Relaxed structures: V3Ir5

In V3Ir5, one Ir atom in 20 (site 2 of 3) was replaced by Rh, Pd or Ag. All runs used one cell of 32 atoms, in which the atoms and the lattice relaxed.

Rh substituting for Ir (site 2 of 3) in V3Ir5 (Amm2), 1 in 20, relaxed in r2SCAN:
32
Lattice="-4.3288 5.43 0.001 4.3288 5.43 0.001 0 -0.0017 -9.3278" pbc="T T T"
V 0 2.719 -9.277
V 0 5.423 -9.326
V 0 8.144 -9.274
Ir -2.171 4.068 -8.577
Ir 2.171 4.068 -8.577
Ir -2.168 6.782 -8.57
Ir 2.168 6.782 -8.57
Ir 0 1.344 -6.898
Ir 0 4.069 -6.915
Ir 0 6.784 -6.902
Rh 0 9.493 -6.909
V -2.148 5.43 -6.25
V 2.148 5.43 -6.25
Ir -2.166 8.141 -6.204
Ir 2.166 8.141 -6.204
V 0 2.725 -4.663
V 0 8.134 -4.66
V 0 0.02 -4.61
V 0 5.424 -4.609
Ir -2.176 4.074 -3.919
Ir 2.176 4.074 -3.919
Ir -2.165 6.79 -3.911
Ir 2.165 6.79 -3.911
Ir 0 1.36 -2.244
Ir 0 4.073 -2.249
Ir 0 6.789 -2.244
Ir 0 9.503 -2.24
V -2.161 2.716 -1.585
V 2.161 2.716 -1.585
Ir -2.164 5.43 -1.539
Ir 2.164 5.43 -1.539
V 0 0.003 -0.002

Rh substituting for Ir (site 2 of 3) in V3Ir5 (Amm2), 1 in 20, relaxed in PBEsol:
32
Lattice="-4.3111 5.4049 0.001 4.3111 5.4049 0.001 0 -0.0018 -9.2857" pbc="T T T"
V 0 -0.001 -9.281
V 0 5.4 -9.278
V 0 2.704 -9.244
V 0 8.108 -9.241
Ir -2.159 4.048 -8.537
Ir 2.159 4.048 -8.537
Ir -2.158 6.752 -8.53
Ir 2.158 6.752 -8.53
Ir 0 1.339 -6.875
Ir 0 4.051 -6.887
Ir 0 6.753 -6.876
Rh 0 9.45 -6.886
V -2.145 5.404 -6.208
V 2.145 5.404 -6.208
Ir -2.156 8.103 -6.177
Ir 2.156 8.103 -6.177
V 0 0.016 -4.601
V 0 2.708 -4.636
V 0 5.402 -4.598
V 0 8.101 -4.634
Ir -2.164 4.057 -3.899
Ir 2.164 4.057 -3.899
Ir -2.155 6.757 -3.892
Ir 2.155 6.757 -3.892
Ir 0 1.354 -2.24
Ir 0 4.054 -2.244
Ir 0 6.758 -2.239
Ir 0 9.458 -2.237
V -2.153 2.704 -1.564
V 2.153 2.704 -1.564
Ir -2.155 5.405 -1.532
Ir 2.155 5.405 -1.532

Pd substituting for Ir (site 2 of 3) in V3Ir5 (Amm2), 1 in 20, relaxed in r2SCAN:
32
Lattice="-4.3305 5.4288 0.0024 4.3305 5.4288 0.0024 0 -0.0042 -9.347" pbc="T T T"
V 0 2.736 -9.307
V 0 8.126 -9.311
Ir -2.166 4.056 -8.601
Ir 2.166 4.056 -8.601
Ir -2.174 6.77 -8.578
Ir 2.174 6.77 -8.578
Ir 0 1.334 -6.902
Ir 0 4.062 -6.942
Ir 0 6.777 -6.916
Pd 0 9.486 -6.938
Ir -2.15 2.692 -6.216
Ir 2.15 2.692 -6.216
V -2.099 5.443 -6.247
V 2.099 5.443 -6.247
V 0 2.747 -4.668
V 0 0.062 -4.609
V 0 5.408 -4.621
V 0 8.096 -4.644
Ir -2.197 4.076 -3.93
Ir 2.197 4.076 -3.93
Ir -2.171 6.792 -3.91
Ir 2.171 6.792 -3.91
Ir 0 4.074 -2.264
Ir 0 6.785 -2.253
Ir 0 1.362 -2.245
Ir 0 9.501 -2.238
V -2.159 2.718 -1.584
V 2.159 2.718 -1.584
Ir -2.163 5.429 -1.54
Ir 2.163 5.429 -1.54
V 0 0.012 -0.02
V 0 5.415 0

Pd substituting for Ir (site 2 of 3) in V3Ir5 (Amm2), 1 in 20, relaxed in PBEsol:
32
Lattice="-4.3129 5.4036 0.0017 4.3129 5.4036 0.0017 0 -0.0029 -9.3026" pbc="T T T"
V 0 2.717 -9.268
V 0 5.391 -9.298
V 0 8.095 -9.273
Ir -2.152 4.04 -8.558
Ir 2.152 4.04 -8.558
Ir -2.161 6.743 -8.539
Ir 2.161 6.743 -8.539
Ir 0 1.331 -6.883
Ir 0 4.046 -6.906
Ir 0 6.746 -6.884
Pd 0 9.446 -6.914
V -2.111 5.421 -6.208
V 2.111 5.421 -6.208
Ir -2.169 8.087 -6.185
Ir 2.169 8.087 -6.185
V 0 0.046 -4.598
V 0 2.718 -4.642
V 0 5.39 -4.602
V 0 8.074 -4.623
Ir -2.177 4.057 -3.908
Ir 2.177 4.057 -3.908
Ir -2.158 6.758 -3.894
Ir 2.158 6.758 -3.894
Ir 0 4.054 -2.254
Ir 0 1.356 -2.243
Ir 0 6.754 -2.248
Ir 0 9.457 -2.24
V -2.154 2.705 -1.565
V 2.154 2.705 -1.565
Ir -2.156 5.404 -1.534
Ir 2.156 5.404 -1.534
V 0 0.007 -0.014

Ag substituting for Ir (site 2 of 3) in V3Ir5 (Amm2), 1 in 20, relaxed in r2SCAN:
32
Lattice="-4.3369 5.4346 0.0049 4.3369 5.4346 0.0049 0 -0.0084 -9.3661" pbc="T T T"
V 0 2.748 -9.337
V 0 8.11 -9.341
Ir -2.154 4.048 -8.623
Ir 2.154 4.048 -8.623
Ir -2.184 6.767 -8.587
Ir 2.184 6.767 -8.587
Ir 0 4.058 -6.962
Ag 0 9.511 -6.957
Ir 0 1.335 -6.911
Ir 0 6.759 -6.933
Ir -2.138 2.681 -6.227
Ir 2.138 2.681 -6.227
V -2.058 5.47 -6.242
V 2.058 5.47 -6.242
V 0 2.771 -4.673
V 0 0.095 -4.593
V 0 5.4 -4.624
V 0 8.06 -4.628
Ir -2.221 4.082 -3.942
Ir 2.221 4.082 -3.942
Ir -2.176 6.802 -3.908
Ir 2.176 6.802 -3.908
Ir 0 4.079 -2.277
Ir 0 6.788 -2.259
Ir 0 1.365 -2.248
Ir 0 9.509 -2.233
V -2.16 2.721 -1.587
V 2.16 2.721 -1.587
Ir -2.165 5.434 -1.542
Ir 2.165 5.434 -1.542
V 0 0.021 -0.043
V 0 5.412 -0.002

Ag substituting for Ir (site 2 of 3) in V3Ir5 (Amm2), 1 in 20, relaxed in PBEsol:
32
Lattice="-4.3186 5.408 0.0033 4.3186 5.408 0.0033 0 -0.0057 -9.3193" pbc="T T T"
V 0 2.726 -9.294
V 0 8.084 -9.302
Ir -2.14 4.034 -8.577
Ir 2.14 4.034 -8.577
Ir -2.168 6.742 -8.547
Ir 2.168 6.742 -8.547
Ir 0 1.333 -6.892
Ir 0 4.044 -6.921
Ir 0 6.729 -6.899
Ag 0 9.466 -6.933
Ir -2.132 2.672 -6.196
Ir 2.132 2.672 -6.196
V -2.076 5.446 -6.206
V 2.076 5.446 -6.206
V 0 0.074 -4.586
V 0 2.735 -4.647
V 0 5.383 -4.601
V 0 8.045 -4.609
Ir -2.195 4.062 -3.918
Ir 2.195 4.062 -3.918
Ir -2.163 6.765 -3.893
Ir 2.163 6.765 -3.893
Ir 0 4.058 -2.263
Ir 0 6.756 -2.254
Ir 0 1.358 -2.246
Ir 0 9.462 -2.24
V -2.154 2.707 -1.568
V 2.154 2.707 -1.568
Ir -2.159 5.408 -1.536
Ir 2.159 5.408 -1.536
V 0 0.013 -0.036
V 0 5.393 0.002
